Relaxed structures from a DFT study of interstitial H in amorphous InGaZnO4 of low density (5.53 g/cm³)

They can include metastable forms and reference structures, such as a clean host or a free molecule. Learned potentials proposed many of the starting structures, and made any amorphous part.

A periodic cell (Ga24HIn24O96Zn24, charge -1), relaxed in HSE06:
169
Lattice="13.1425 0 0 0 13.1425 0 0 0 13.1425" pbc="T T T"
O 3.69 0.015 0.085
Zn 5.378 4.457 0.069
Zn 9.971 7.15 0.182
O 11.848 7.282 0.238
Zn 7.49 2.145 0.274
O 11.276 1.102 0.368
O 5.429 10.751 0.366
O 3.576 5.138 0.586
O 11.294 4.172 0.783
Ga 8.339 9.649 0.941
Ga 6.605 12.111 0.93
In 12.746 5.614 1.142
In 11.667 10.007 1.113
Zn 2.386 3.6 1.194
O 4.093 7.852 1.246
Ga 2.255 8.356 1.192
O 6.977 8.381 1.203
O 2.774 10.137 1.217
O 0.844 12.982 1.243
O 6.154 5.466 1.532
Ga 5.303 9.268 1.499
O 8.067 11.286 1.536
O 9.947 8.954 1.595
Ga 12.275 0.38 1.692
O 9.062 6.2 1.726
In 9.46 4.122 1.795
Zn 3.886 0.578 1.935
Ga 4.455 6.151 2.026
O 8.023 2.514 2.111
O 11.554 11.841 2.131
O 3.644 2.45 2.186
Ga 7.289 6.778 2.152
O 0.237 9.516 2.166
O 5.886 0.051 2.294
In 1.614 11.377 2.345
O 0.964 4.359 2.375
O 1.493 7.174 2.534
O 11.903 6.824 2.949
O 12.286 1.647 3.054
O 5.6 9.943 3.179
In 9.997 7.782 3.286
O 3.519 5.108 3.39
Ga 0.082 8.109 3.369
O 3.293 12.43 3.373
In 6.932 1.609 3.546
O 5.321 7.001 3.504
O 10.308 4.001 3.704
Ga 1.608 5.608 3.726
O 7.955 7.493 3.744
Ga 3.803 3.28 3.778
In 5.263 11.826 3.923
In 0.277 3.028 4.081
O 0.68 11.717 4.11
In 10.581 1.998 4.233
O 10.944 9.532 4.202
In 11.816 11.392 4.214
Zn 11.432 5.453 4.448
O 5.461 2.939 4.499
Zn 6.168 8.62 4.499
O 2.25 2.988 4.779
O 0.108 4.972 4.765
O 6.233 0.276 4.947
Ga 4.122 6.624 4.878
O 10.888 13.102 4.927
O 8.668 1.619 4.973
O 2.333 6.559 5.137
O 0.182 8.326 5.181
O 10.322 6.898 5.263
In 2.28 12.318 5.403
Zn 8.362 6.643 5.515
O 4.484 8.305 5.702
O 11.939 2.464 5.795
O 5.364 10.952 5.822
Zn 9.151 12.952 5.839
Zn 6.023 4.24 6
In 11.441 8.603 5.985
O 8.112 11.423 5.995
O 1.019 0.743 6.123
O 3.679 1.026 6.217
Ga 5.455 1.379 6.22
O 4.917 5.688 6.246
O 7.253 8.124 6.235
O 7.954 4.926 6.306
Ga 2.236 2.111 6.448
Zn 8.398 2.913 6.386
Zn 1.475 7.545 6.503
In 3.662 10.021 6.63
O 12.249 11.306 6.616
In 12.174 0.392 6.678
Zn 8.113 9.686 6.936
Ga 6.577 11.771 6.923
O 6.534 2.663 6.969
In 5.627 7.341 7.32
O 9.944 9.361 7.333
Zn 0.76 10.755 7.46
O 5.851 0.152 7.639
Zn 11.671 3.25 7.551
O 1.919 9.206 7.588
O 10.102 13.05 7.628
H 4.418 12.288 7.841
O 2.168 3.164 7.895
O 9.607 3.154 7.916
O 12.024 8.08 7.926
Zn 10.749 11.181 7.996
O 1.466 6.667 8.295
O 4.011 11.508 8.254
In 8.22 5.037 8.393
O 4.577 8.794 8.374
O 7.042 10.666 8.365
O 12.159 1.44 8.54
O 12.47 4.62 8.542
Zn 1.315 4.762 8.609
Ga 10.323 8.072 8.663
O 6.606 6.298 8.791
O 9.895 6.256 8.758
O 1.103 11.794 9.015
In 9.673 1.388 9.056
Ga 0.161 7.615 9.123
Ga 5.956 0.887 9.311
O 5.057 2.536 9.556
Zn 3.079 2.687 9.566
In 2.828 8.717 9.617
O 7.715 0.821 9.739
Ga 11.345 5.42 9.712
In 5.64 10.075 9.685
O 11.384 10.709 9.723
In 2.955 12.242 9.934
Ga 0.099 1.197 9.998
O 9.479 8.808 10.064
O 1.988 1.124 10.232
O 7.73 4.032 10.187
O 0.825 8.939 10.26
Zn 5.512 6.772 10.397
O 12.229 6.869 10.408
O 2.224 4.29 10.459
O 4.885 13.071 10.473
O 3.603 7.094 10.554
Ga 5.991 3.614 10.687
O 3.876 10.287 10.71
In 0.112 10.989 10.691
O 6.468 8.468 10.767
O 10.479 4.419 10.937
O 12.756 2.695 11.046
O 10.011 1.391 11.072
Ga 8.165 8.121 11.185
Ga 10.269 10.196 11.163
O 12.838 13.044 11.282
Zn 8.334 0.032 11.384
O 5.37 5.149 11.403
Ga 8.78 4.739 11.537
Ga 1.051 3.574 11.697
O 9.62 11.815 11.717
O 1.924 11.642 11.751
O 8.665 6.517 11.94
In 2.674 6.03 11.998
Zn 12.986 7.946 11.979
Zn 11.038 13.057 11.992
Zn 5.096 0.839 12.191
O 11.927 9.975 12.211
In 11.025 2.845 12.309
O 5.859 2.704 12.384
O 8.976 9.247 12.403
In 1.651 0.423 12.543
O 0.846 5.118 12.653
O 1.645 7.757 12.75
Zn 3.603 11.015 12.695
O 7.004 0.288 12.807
O 1.821 2.438 12.901
O 8.804 3.542 12.931
